Relaxed point defects in BiNb3O9 (P21/m)

Each is one defect in a periodic cell, named by the atoms that it adds and removes. Nearby atoms may have rearranged, and its site needn't be the most stable one. Unless it was free, the lattice is the bulk crystal's, which may come from another functional.

One interstitial Na atom (Bi8NaNb24O72, charge +1), loosely relaxed in r2SCAN:
105
Lattice="-0.3113 7.5318 8.2512 0.3113 7.5318 -8.2512 -10.7604 7.5318 0.0007" pbc="T T T"
O -8.745 14.709 -7.249
O -0.565 7.994 -6.476
O -5.942 10.821 -6.487
Nb -2.355 7.525 -5.779
Nb -7.708 11.386 -5.805
Nb -2.334 11.416 -5.795
O -2.851 9.442 -5.697
Nb -7.732 14.988 -5.695
O -6.986 13.187 -5.424
Bi -10.384 16.993 -4.662
Bi -5.008 9.462 -4.625
O -3.798 7.252 -4.388
O -9.17 11.626 -4.411
O -3.791 11.625 -4.403
O -9.205 14.764 -4.365
O -6.65 11.004 -3.857
O -1.277 7.852 -3.822
O -1.269 11.017 -3.842
O -6.67 15.393 -3.833
Bi -0.059 5.704 -3.588
Bi -5.396 13.217 -3.579
O -8.814 9.439 -2.785
O -3.445 9.447 -2.797
O -8.83 16.974 -2.815
O -2.232 5.668 -2.532
Nb -8.098 11.311 -2.501
Nb -2.689 11.284 -2.468
O -7.594 13.217 -2.539
O -2.22 13.211 -2.529
Nb -2.725 7.65 -2.448
Nb -8.132 15.177 -2.417
O -4.505 7.063 -1.762
O -9.898 11.757 -1.76
O -4.501 11.772 -1.772
O -4.51 14.594 -1.758
O -9.892 14.599 -1.739
O -9.886 19.289 -1.745
O -1.729 3.315 -0.979
O -7.064 7.944 -1.006
O -7.065 10.887 -1.01
O -1.69 10.86 -0.964
O -7.08 18.38 -0.968
O -1.691 7.977 -0.949
O -7.075 15.521 -0.947
O -10.189 9.403 -0.164
O -4.847 9.396 -0.16
O -4.785 16.915 -0.168
O -10.162 16.913 -0.142
Nb -0.011 3.632 -0.042
Nb -5.398 7.332 0.024
Nb -5.288 11.172 -0.028
Nb -5.422 14.901 0.032
Nb -0.057 14.891 0.032
Nb -10.706 18.66 -0.019
Nb -5.329 18.656 -0.017
Nb -0.051 7.381 0.057
O -5.978 5.607 0.169
O -0.581 5.62 0.188
O -0.576 13.149 0.196
O -5.977 13.159 0.168
Na -8.019 9.407 0.312
O -3.689 4.22 0.97
O -3.688 7.09 0.994
O -9.059 11.663 0.971
O -3.677 11.751 0.978
O -9.058 14.607 0.983
O -3.684 14.62 0.988
O -9.063 19.29 0.972
O -6.32 8.005 1.717
O -6.311 10.822 1.725
O -0.882 3.305 1.767
O -0.868 7.992 1.788
O -0.866 10.825 1.781
O -6.25 15.535 1.766
Nb -2.674 7.528 2.493
O -3.167 9.439 2.543
Nb -2.618 11.408 2.467
Nb -8.037 11.453 2.51
Nb -8.035 15.064 2.455
O -8.561 16.97 2.541
O -8.546 9.433 2.564
O -1.932 5.68 2.827
O -7.301 13.224 2.825
O -1.941 13.209 2.834
Bi -5.354 9.489 3.599
Bi -10.719 16.997 3.635
O -4.119 11.613 3.836
O -4.11 7.234 3.859
O -9.507 11.632 3.857
O -9.487 14.773 3.852
O -1.594 7.865 4.425
O -6.967 11.005 4.4
O -1.6 11.002 4.401
O -6.963 15.39 4.399
Bi -0.378 5.704 4.646
Bi -5.72 13.241 4.652
O -3.782 9.44 5.427
O -7.905 13.19 5.699
Nb -3.058 7.653 5.811
Nb -8.41 11.272 5.805
Nb -3.056 11.287 5.776
Nb -8.438 15.141 5.753
O -4.836 11.758 6.485
O -10.201 14.601 6.501
O -2.011 7.984 7.298

One interstitial Ag atom (AgBi8Nb24O72, charge +1), loosely relaxed in r2SCAN:
105
Lattice="-0.3113 7.5318 8.2512 0.3113 7.5318 -8.2512 -10.7604 7.5318 0.0007" pbc="T T T"
O -8.751 14.604 -7.286
O -0.549 8.001 -6.478
O -5.935 10.834 -6.496
Nb -2.315 7.409 -5.798
Nb -7.728 11.323 -5.787
Nb -2.377 11.309 -5.78
Nb -7.693 14.939 -5.81
O -2.854 9.385 -5.714
O -6.982 13.15 -5.429
Bi -10.432 16.904 -4.656
Bi -5.003 9.377 -4.634
O -3.78 7.199 -4.414
O -9.166 11.587 -4.395
O -3.802 11.578 -4.405
O -9.153 14.735 -4.408
O -6.631 15.355 -3.871
O -1.273 7.831 -3.848
O -6.64 10.962 -3.849
O -1.274 10.969 -3.845
Bi -0.021 5.575 -3.58
Bi -5.419 13.13 -3.578
O -8.831 9.371 -2.816
O -3.45 9.384 -2.828
O -8.83 16.937 -2.817
O -7.595 13.157 -2.58
O -2.21 13.15 -2.551
O -2.206 5.623 -2.53
Nb -2.725 7.529 -2.494
Nb -8.101 11.142 -2.484
Nb -8.102 15.13 -2.521
Nb -2.725 11.174 -2.448
O -4.521 7.065 -1.784
O -9.873 11.733 -1.752
O -4.482 11.75 -1.771
O -4.489 14.609 -1.775
O -9.871 14.627 -1.749
O -9.884 19.309 -1.747
O -1.731 3.3 -0.962
O -7.076 7.982 -0.97
O -1.732 7.992 -0.979
O -7.018 10.842 -1.007
O -1.683 10.844 -0.961
O -7.029 15.502 -1.029
O -7.069 18.37 -0.956
Ag -8.137 13.188 -0.261
O -10.165 9.436 -0.169
O -4.75 9.43 -0.173
O -10.167 16.991 -0.174
O -4.745 16.993 -0.179
Nb -5.433 3.937 0.038
Nb -0.123 3.889 0.024
Nb -10.708 7.699 -0.014
Nb -5.327 7.686 -0.041
Nb -0.027 7.753 -0.031
Nb -0.05 11.48 0.039
Nb -5.293 15.262 -0.026
O -0.537 5.667 0.15
Nb -5.347 11.409 0.05
O -5.861 13.19 0.137
O -5.969 5.681 0.158
O -0.599 13.214 0.179
O -3.683 4.219 0.973
O -3.688 7.072 0.96
O -3.63 11.731 0.981
O -3.661 14.617 0.959
O -9.056 19.279 0.979
O -9.128 11.644 1.066
O -9.137 14.708 1.061
O -6.25 15.518 1.737
O -0.891 3.282 1.771
O -6.242 7.997 1.751
O -0.892 8.014 1.761
O -6.242 10.844 1.754
O -0.85 10.835 1.781
Nb -2.656 7.408 2.455
O -3.155 9.389 2.544
Nb -8.029 11.274 2.529
Nb -2.633 11.302 2.493
Nb -8.003 14.988 2.515
O -8.532 9.368 2.566
O -8.536 16.94 2.571
O -1.928 5.617 2.807
O -7.333 13.153 2.802
O -1.912 13.153 2.833
Bi -5.317 9.341 3.605
Bi -10.727 16.886 3.615
O -4.11 7.208 3.828
O -9.486 11.586 3.882
O -4.089 11.595 3.86
O -9.484 14.739 3.875
O -1.582 7.813 4.395
O -6.972 10.969 4.423
O -1.576 10.975 4.426
O -6.967 15.354 4.405
Bi -0.36 5.599 4.626
Bi -5.736 13.127 4.625
O -3.75 9.382 5.42
O -7.881 13.155 5.725
Nb -3.009 7.537 5.792
Nb -8.438 11.207 5.828
Nb -3.086 11.185 5.786
Nb -8.419 15.06 5.81
O -4.833 11.772 6.473
O -10.195 14.589 6.503
O -2.001 7.973 7.277

One interstitial Ag atom (AgBi8Nb24O72, charge +3), loosely relaxed in r2SCAN:
105
Lattice="-0.3113 7.5318 8.2512 0.3113 7.5318 -8.2512 -10.7604 7.5318 0.0007" pbc="T T T"
O -8.865 14.474 -7.101
O -0.578 7.993 -6.5
O -5.941 10.836 -6.495
Nb -2.358 7.46 -5.817
Nb -7.741 11.293 -5.791
Nb -2.36 11.36 -5.805
O -2.846 9.413 -5.705
Nb -7.758 14.785 -5.591
O -6.897 13.118 -5.437
Bi -10.452 16.956 -4.704
Bi -4.99 9.414 -4.602
O -3.778 7.228 -4.407
O -9.155 11.632 -4.411
O -3.774 11.596 -4.39
O -9.22 14.729 -4.337
O -6.693 15.344 -3.871
O -1.258 7.869 -3.841
O -6.655 10.959 -3.837
O -1.253 10.988 -3.837
Bi -0.052 5.54 -3.554
Bi -5.366 13.179 -3.527
O -8.835 9.412 -2.82
O -3.434 9.406 -2.792
O -8.811 16.93 -2.835
O -2.233 5.634 -2.531
Nb -2.643 7.604 -2.502
Nb -8.074 11.225 -2.474
O -7.596 13.173 -2.532
O -2.193 13.172 -2.515
Nb -2.715 11.222 -2.436
Nb -8.155 15.106 -2.39
O -4.513 7.085 -1.82
O -9.904 11.724 -1.78
O -4.492 11.777 -1.751
O -4.491 14.608 -1.758
O -9.891 14.562 -1.716
O -9.881 19.254 -1.743
O -1.668 3.251 -0.985
O -7.115 8.054 -1.029
O -1.683 10.801 -0.964
O -7.079 15.524 -0.952
O -7.068 18.388 -0.975
O -1.688 7.926 -0.945
O -7.078 10.868 -0.944
O -4.835 9.435 -0.162
O -10.152 16.867 -0.154
O -4.783 17.002 -0.183
Nb -5.232 7.652 -0.12
O -9.909 9.413 -0.107
Nb -0.008 3.661 -0.034
Nb -5.45 3.95 0.048
Nb -5.389 11.509 0.039
Nb -0.057 14.802 0.045
Nb -5.32 15.267 -0.036
Nb -10.698 18.616 -0.024
O -5.992 5.704 0.141
Nb -0.051 7.386 0.081
O -0.528 5.565 0.186
O -0.644 13.098 0.161
O -5.967 13.229 0.167
Ag -7.986 9.07 0.531
O -3.681 14.618 0.946
O -3.684 4.238 0.961
O -3.752 7.091 1.019
O -3.673 11.731 0.996
O -9.065 11.751 0.989
O -9.043 14.601 0.983
O -9.065 19.244 0.975
O -6.487 8.116 1.586
O -0.878 3.264 1.75
O -0.873 7.945 1.79
O -0.858 10.794 1.768
O -6.275 10.863 1.779
O -6.234 15.57 1.758
O -8.601 9.416 2.43
Nb -7.982 15.048 2.425
Nb -2.695 7.476 2.519
Nb -2.596 11.355 2.462
Nb -8.046 11.499 2.499
O -8.578 16.94 2.531
O -3.143 9.399 2.562
O -1.919 5.634 2.815
O -7.274 13.226 2.825
O -1.952 13.175 2.834
Bi -5.371 9.53 3.585
Bi -10.745 16.921 3.666
O -9.47 14.758 3.849
O -4.084 7.174 3.881
O -9.486 11.591 3.851
O -4.119 11.554 3.861
O -1.579 7.825 4.416
O -6.966 10.978 4.387
O -1.588 10.995 4.414
O -6.955 15.375 4.392
Bi -0.422 5.598 4.622
Bi -5.694 13.209 4.657
O -3.758 9.402 5.434
O -7.885 13.17 5.699
Nb -8.477 15.062 5.677
Nb -3.014 7.606 5.823
Nb -8.424 11.2 5.8
Nb -3.089 11.223 5.809
O -4.825 11.783 6.487
O -10.182 14.578 6.54
O -1.952 8.001 7.286

One interstitial Ag atom (AgBi8Nb24O72, charge +2, atomic moments summing to 0.9 μB), loosely relaxed in r2SCAN:
105
Lattice="-0.3113 7.5318 8.2512 0.3113 7.5318 -8.2512 -10.7604 7.5318 0.0007" pbc="T T T"
O -8.827 14.526 -7.153
O -0.574 7.983 -6.486
O -5.944 10.836 -6.489
Nb -2.363 7.457 -5.806
Nb -7.744 11.308 -5.79
Nb -2.353 11.354 -5.79
O -2.847 9.408 -5.7
Nb -7.724 14.852 -5.659
O -6.938 13.129 -5.427
Bi -10.427 16.929 -4.68
Bi -4.996 9.409 -4.608
O -3.788 7.224 -4.403
O -9.163 11.618 -4.403
O -3.783 11.598 -4.387
O -9.198 14.741 -4.358
O -6.674 15.348 -3.853
O -1.261 7.85 -3.843
O -6.652 10.964 -3.841
O -1.26 10.992 -3.83
Bi -0.054 5.569 -3.57
Bi -5.388 13.189 -3.555
O -8.813 9.406 -2.805
O -3.438 9.406 -2.794
O -8.821 16.934 -2.828
O -2.22 5.634 -2.531
Nb -2.654 7.596 -2.486
Nb -8.084 11.239 -2.488
O -7.592 13.175 -2.531
O -2.205 13.177 -2.516
Nb -2.718 11.226 -2.443
Nb -8.149 15.109 -2.415
O -4.494 7.071 -1.794
O -9.903 11.718 -1.77
O -4.498 11.777 -1.751
O -4.5 14.609 -1.763
O -9.891 14.564 -1.734
O -9.882 19.259 -1.746
O -7.047 7.973 -1.064
O -1.704 3.269 -0.98
O -1.682 7.949 -0.953
O -1.694 10.817 -0.959
O -7.072 10.874 -0.96
O -7.079 15.522 -0.964
O -7.071 18.384 -0.964
O -4.834 9.436 -0.157
O -10.159 16.882 -0.155
O -4.784 16.995 -0.181
Nb -5.231 7.645 -0.075
O -10.054 9.395 -0.108
Nb -0.03 3.635 -0.038
Nb -5.373 11.513 0.043
Nb -0.067 14.829 0.038
Nb -5.33 15.258 -0.038
Nb -10.704 18.628 -0.025
Nb -5.44 3.938 0.05
Nb -0.048 7.372 0.071
O -0.557 5.587 0.18
O -5.978 5.69 0.159
O -0.623 13.112 0.169
O -5.969 13.229 0.166
Ag -7.955 9.203 0.447
O -3.684 4.227 0.974
O -3.691 7.071 0.994
O -9.094 11.74 1
O -3.672 11.741 1
O -9.045 14.602 0.976
O -3.688 14.62 0.954
O -9.071 19.256 0.979
O -6.367 8.051 1.677
O -0.887 3.269 1.759
O -0.863 7.956 1.793
O -0.861 10.796 1.776
O -6.278 10.863 1.771
O -6.242 15.562 1.756
Nb -7.994 15.029 2.434
Nb -2.678 7.47 2.51
O -8.571 9.417 2.512
Nb -2.602 11.344 2.477
Nb -8.071 11.458 2.508
O -8.568 16.939 2.535
O -3.154 9.397 2.551
O -1.919 5.634 2.824
O -7.29 13.207 2.822
O -1.949 13.173 2.832
Bi -5.377 9.484 3.578
Bi -10.726 16.908 3.648
O -9.477 14.753 3.844
O -4.092 7.183 3.865
O -9.501 11.605 3.863
O -4.114 11.571 3.859
O -1.579 7.831 4.417
O -6.968 10.976 4.398
O -1.587 10.99 4.41
O -6.95 15.363 4.376
Bi -0.41 5.597 4.632
Bi -5.714 13.202 4.649
O -3.757 9.4 5.43
O -7.896 13.159 5.693
Nb -8.458 15.064 5.701
Nb -3.02 7.601 5.812
Nb -8.413 11.202 5.803
Nb -3.096 11.226 5.791
O -4.828 11.781 6.488
O -10.183 14.587 6.531
O -1.979 7.994 7.291

One interstitial H atom (Bi8HNb24O72, charge +1), loosely relaxed in r2SCAN:
105
Lattice="-0.3113 7.5318 8.2512 0.3113 7.5318 -8.2512 -10.7604 7.5318 0.0007" pbc="T T T"
O -8.773 14.607 -7.262
O -0.561 7.997 -6.486
O -5.955 10.852 -6.472
Nb -2.337 7.424 -5.794
Nb -7.75 11.315 -5.775
Nb -2.362 11.316 -5.771
Nb -7.705 14.962 -5.783
O -2.85 9.399 -5.701
O -7.032 13.162 -5.411
Bi -5.038 9.364 -4.646
Bi -10.388 16.881 -4.591
O -3.807 7.208 -4.41
O -9.188 11.591 -4.382
O -3.803 11.606 -4.395
O -9.184 14.769 -4.383
O -1.286 7.829 -3.841
O -6.662 10.981 -3.828
O -1.29 10.99 -3.823
O -6.682 15.391 -3.845
Bi -0.064 5.572 -3.595
Bi -5.429 13.105 -3.591
O -8.843 9.392 -2.804
O -3.454 9.395 -2.812
O -8.911 16.932 -2.696
O -2.232 5.631 -2.533
Nb -2.718 7.558 -2.462
O -7.592 13.157 -2.521
O -2.229 13.17 -2.527
Nb -8.101 15.055 -2.452
Nb -8.122 11.188 -2.44
Nb -2.756 11.194 -2.44
O -4.526 7.079 -1.766
O -9.893 11.758 -1.751
O -4.53 11.776 -1.762
O -4.514 14.617 -1.753
O -9.885 14.597 -1.727
O -9.887 19.29 -1.73
H -9.745 16.945 -1.213
O -1.698 3.305 -0.965
O -7.09 7.982 -0.969
O -1.722 7.963 -0.958
O -7.083 10.851 -0.952
O -7.088 15.514 -0.969
O -7.079 18.388 -0.954
O -1.72 10.858 -0.949
O -10.18 16.94 -0.321
O -10.162 9.429 -0.174
O -4.8 9.451 -0.15
O -4.801 16.986 -0.142
Nb -0.021 3.761 0.027
Nb -5.436 3.949 0.044
Nb -0.058 7.439 0.041
Nb -10.731 7.627 -0.001
Nb -5.337 7.71 -0.03
Nb -5.439 11.479 0.044
Nb -0.071 11.457 0.042
Nb -5.342 15.244 -0.03
O -0.617 5.634 0.131
O -5.981 5.689 0.183
O -5.98 13.217 0.183
O -0.617 13.213 0.151
O -3.691 4.216 0.998
O -3.704 7.088 0.986
O -3.693 11.741 0.997
O -9.087 11.754 0.986
O -9.092 14.62 0.985
O -3.698 14.624 0.98
O -9.093 19.258 0.99
O -0.876 3.301 1.758
O -6.267 8.011 1.776
O -0.867 8.004 1.752
O -6.27 10.846 1.779
O -0.869 10.816 1.751
O -6.261 15.537 1.782
Nb -2.678 7.423 2.483
O -8.574 9.402 2.547
Nb -8.064 11.318 2.478
Nb -2.671 11.312 2.479
Nb -8.023 14.96 2.462
O -3.15 9.394 2.552
O -8.557 16.929 2.557
O -1.913 5.633 2.809
O -7.335 13.157 2.838
O -1.926 13.156 2.814
Bi -5.359 9.383 3.621
Bi -10.715 16.894 3.634
O -4.109 7.204 3.847
O -9.495 11.589 3.874
O -4.11 11.594 3.859
O -9.49 14.748 3.855
O -1.589 7.823 4.41
O -6.989 10.945 4.42
O -1.589 10.99 4.42
O -6.968 15.357 4.408
Bi -0.374 5.592 4.644
Bi -5.724 13.17 4.64
O -3.761 9.394 5.435
O -7.9 13.168 5.726
Nb -3.027 7.556 5.802
Nb -8.409 11.234 5.804
Nb -3.069 11.194 5.808
Nb -8.42 15.092 5.797
O -4.828 11.773 6.499
O -10.198 14.595 6.511
O -2.003 7.984 7.287

One interstitial H atom (Bi8HNb24O72, charge -1), loosely relaxed in r2SCAN:
105
Lattice="-0.3113 7.5318 8.2512 0.3113 7.5318 -8.2512 -10.7604 7.5318 0.0007" pbc="T T T"
O -8.749 14.616 -7.28
O -0.561 7.999 -6.502
O -5.951 10.833 -6.514
Nb -2.316 7.447 -5.808
Nb -7.728 11.331 -5.81
Nb -2.372 11.316 -5.775
Nb -7.707 14.974 -5.79
O -2.896 9.399 -5.703
O -6.998 13.15 -5.445
Bi -10.394 17.019 -4.678
Bi -5.027 9.357 -4.644
O -3.802 7.206 -4.419
O -9.192 11.587 -4.422
O -3.801 11.598 -4.359
O -9.143 14.733 -4.415
O -1.28 7.848 -3.871
O -6.682 10.976 -3.87
O -1.261 10.988 -3.846
O -6.655 15.327 -3.845
Bi -0.064 5.597 -3.63
Bi -5.447 13.14 -3.58
O -8.86 9.383 -2.843
O -3.445 9.392 -2.83
O -8.823 16.921 -2.827
O -2.184 5.643 -2.536
Nb -2.694 7.57 -2.475
Nb -8.152 11.189 -2.503
O -7.609 13.147 -2.522
O -2.201 13.146 -2.536
Nb -8.115 15.086 -2.478
Nb -2.836 11.217 -2.409
O -4.494 7.086 -1.774
O -9.925 11.768 -1.788
O -9.895 14.6 -1.768
O -4.498 14.659 -1.81
O -9.901 19.283 -1.784
O -4.547 11.754 -1.734
O -7.087 10.769 -1.053
O -7.081 7.965 -0.994
O -1.688 8.004 -0.987
O -1.716 10.85 -0.968
O -7.07 15.508 -0.995
O -7.065 18.384 -1
O -1.729 3.307 -0.921
O -10.18 9.452 -0.184
O -4.842 9.469 -0.175
O -10.17 16.969 -0.165
O -4.755 17.012 -0.195
Nb -5.429 3.937 0.007
Nb -0.038 3.959 0.032
Nb -10.694 7.705 -0.027
Nb -5.337 7.712 -0.023
Nb -0.08 11.451 0.017
Nb -10.712 15.221 -0.026
Nb -5.321 15.264 -0.046
O -5.967 5.684 0.123
O -0.631 5.697 0.136
Nb -5.619 11.435 0.148
O -5.797 13.274 0.112
O -0.577 13.206 0.156
H -7.287 11.883 0.781
O -3.671 7.102 0.943
O -3.656 14.672 0.947
O -3.716 4.241 1.008
O -3.736 11.723 0.999
O -9.057 14.6 0.955
O -9.076 19.262 0.963
O -9.278 11.723 1.13
O -6.243 15.547 1.747
O -0.946 3.258 1.768
O -6.22 7.959 1.771
O -0.87 7.996 1.755
O -0.897 10.84 1.75
O -6.029 10.689 1.969
Nb -2.643 7.425 2.444
Nb -7.888 11.32 2.422
Nb -2.709 11.33 2.45
Nb -8.026 14.972 2.45
O -8.48 9.406 2.502
O -8.54 16.923 2.523
O -3.175 9.386 2.565
O -1.929 5.625 2.805
O -7.271 13.168 2.821
O -1.951 13.16 2.804
Bi -10.739 16.918 3.591
Bi -5.286 9.347 3.688
O -4.084 7.177 3.836
O -9.474 11.575 3.835
O -9.463 14.732 3.823
O -4.091 11.594 3.882
O -1.577 7.832 4.385
O -6.973 10.985 4.393
O -1.555 10.991 4.426
O -6.957 15.361 4.394
Bi -0.365 5.522 4.612
Bi -5.701 13.165 4.673
O -3.679 9.396 5.455
O -7.91 13.164 5.702
Nb -2.991 7.536 5.78
Nb -8.438 11.205 5.771
Nb -3.017 11.2 5.823
Nb -8.422 15.078 5.772
O -4.8 11.776 6.482
O -10.187 14.601 6.495
O -1.99 7.957 7.276

One interstitial H atom (Bi8HNb24O72, atomic moments summing to 0.8 μB), loosely relaxed in r2SCAN:
105
Lattice="-0.3113 7.5318 8.2512 0.3113 7.5318 -8.2512 -10.7604 7.5318 0.0007" pbc="T T T"
O -8.752 14.612 -7.282
O -0.563 7.998 -6.497
O -5.942 10.837 -6.505
Nb -2.321 7.432 -5.811
Nb -7.723 11.329 -5.802
Nb -2.356 11.313 -5.774
Nb -7.712 14.97 -5.797
O -2.864 9.394 -5.712
O -6.996 13.154 -5.437
Bi -10.397 16.959 -4.663
Bi -5.017 9.354 -4.642
O -3.799 7.211 -4.417
O -9.178 11.587 -4.408
O -3.788 11.595 -4.376
O -9.153 14.734 -4.414
O -1.273 7.829 -3.865
O -6.666 10.97 -3.85
O -1.262 10.98 -3.84
O -6.648 15.333 -3.85
Bi -0.061 5.608 -3.631
Bi -5.441 13.144 -3.593
O -8.845 9.384 -2.832
O -3.439 9.389 -2.826
O -8.82 16.922 -2.828
O -2.194 5.632 -2.541
Nb -2.697 7.557 -2.47
Nb -8.138 11.187 -2.498
O -7.599 13.149 -2.524
O -2.203 13.152 -2.538
Nb -8.108 15.084 -2.473
Nb -2.787 11.202 -2.429
O -4.495 7.074 -1.773
O -9.908 11.764 -1.78
O -9.891 14.601 -1.766
O -4.502 14.614 -1.775
O -9.894 19.288 -1.777
O -4.523 11.751 -1.729
O -7.074 7.965 -0.988
O -1.686 7.985 -0.982
O -7.099 10.795 -0.998
O -1.701 10.848 -0.969
O -7.073 15.51 -0.991
O -7.064 18.382 -0.983
O -1.707 3.31 -0.946
O -10.165 9.448 -0.163
O -4.81 9.452 -0.184
O -10.162 16.973 -0.16
O -4.772 16.989 -0.185
Nb -5.42 3.937 0.02
Nb -0.054 3.941 0.012
Nb -10.699 7.704 -0.029
Nb -5.334 7.696 -0.022
Nb -0.066 11.46 0.028
Nb -10.704 15.231 -0.024
Nb -5.331 15.255 -0.031
O -5.965 5.681 0.137
Nb -5.524 11.416 0.073
O -5.948 13.226 0.132
O -0.598 5.682 0.161
O -0.58 13.208 0.162
H -7.465 12.134 0.655
O -3.693 4.218 0.995
O -3.676 7.09 0.955
O -9.123 11.741 1.021
O -3.726 11.737 0.988
O -9.054 14.604 0.963
O -3.688 14.624 0.961
O -9.067 19.267 0.972
O -0.883 3.3 1.772
O -6.231 7.973 1.764
O -0.872 7.999 1.761
O -0.889 10.841 1.757
O -6.243 15.537 1.756
O -6.131 10.734 1.872
Nb -2.639 7.423 2.448
O -8.511 9.401 2.517
O -3.173 9.39 2.548
Nb -7.952 11.326 2.483
Nb -2.698 11.323 2.454
Nb -8.03 14.98 2.459
O -8.537 16.926 2.532
O -1.933 5.625 2.815
O -7.275 13.168 2.818
O -1.945 13.155 2.807
Bi -5.306 9.342 3.65
Bi -10.738 16.915 3.6
O -4.098 7.197 3.839
O -9.475 11.584 3.83
O -9.466 14.731 3.832
O -4.095 11.595 3.868
O -1.583 7.829 4.393
O -6.976 10.979 4.4
O -1.571 10.977 4.416
O -6.953 15.36 4.401
Bi -0.369 5.56 4.63
Bi -5.709 13.165 4.666
O -3.72 9.389 5.449
O -7.909 13.161 5.705
Nb -3.01 7.539 5.788
Nb -8.434 11.198 5.796
Nb -3.034 11.192 5.803
Nb -8.413 15.077 5.779
O -4.802 11.769 6.487
O -10.195 14.604 6.49
O -1.998 7.968 7.275
